Relaxed crystal structures

Ca3VO4 (Cmmm), relaxed in r2SCAN+U:
{"group": "Cmmm", "cell": {"a": 9.324, "b": 6.579, "c": 3.308}, "sites": [["V", "2a", 0, 0, 0], ["Ca", "2b", 0.5, 0, 0], ["Ca", "4f", 0.25, 0.25, 0.5], ["O", "4g", 0.244, 0, 0], ["O", "4j", 0, 0.2372, 0.5]]}

Ca3VO4 (R-3m), relaxed in r2SCAN+U:
{"group": "R-3m", "cell": {"a": 3.312, "c": 31.945}, "sites": [["V", "3a", 0, 0, 0], ["Ca", "3b", 0, 0, 0.5], ["Ca", "6c", 0, 0, 0.2544], ["O", "6c", 0, 0, 0.3689], ["O", "6c", 0, 0, 0.1228]]}

Ca3VO4 (I4/mmm), relaxed in r2SCAN+U:
{"group": "I4/mmm", "cell": {"a": 4.684, "c": 18.682}, "sites": [["V", "4e", 0, 0, 0.1247], ["Ca", "4e", 0, 0, 0.3744], ["Ca", "4c", 0, 0.5, 0], ["Ca", "4d", 0, 0.5, 0.25], ["O", "2a", 0, 0, 0], ["O", "2b", 0, 0, 0.5], ["O", "4e", 0, 0, 0.2422], ["O", "8g", 0, 0.5, 0.1253]]}
